Relaxed crystal structures

MgBeSi2P4 (I-4), relaxed in r2SCAN+rVV10:
{"group": "I-4", "cell": {"a": 5.358, "c": 10.398}, "sites": [["Mg", "2a", 0, 0, 0], ["Be", "2c", 0, 0.5, 0.25], ["Si", "2b", 0, 0, 0.5], ["Si", "2d", 0, 0.5, 0.75], ["P", "8g", 0.2286, 0.2357, 0.3657]]}
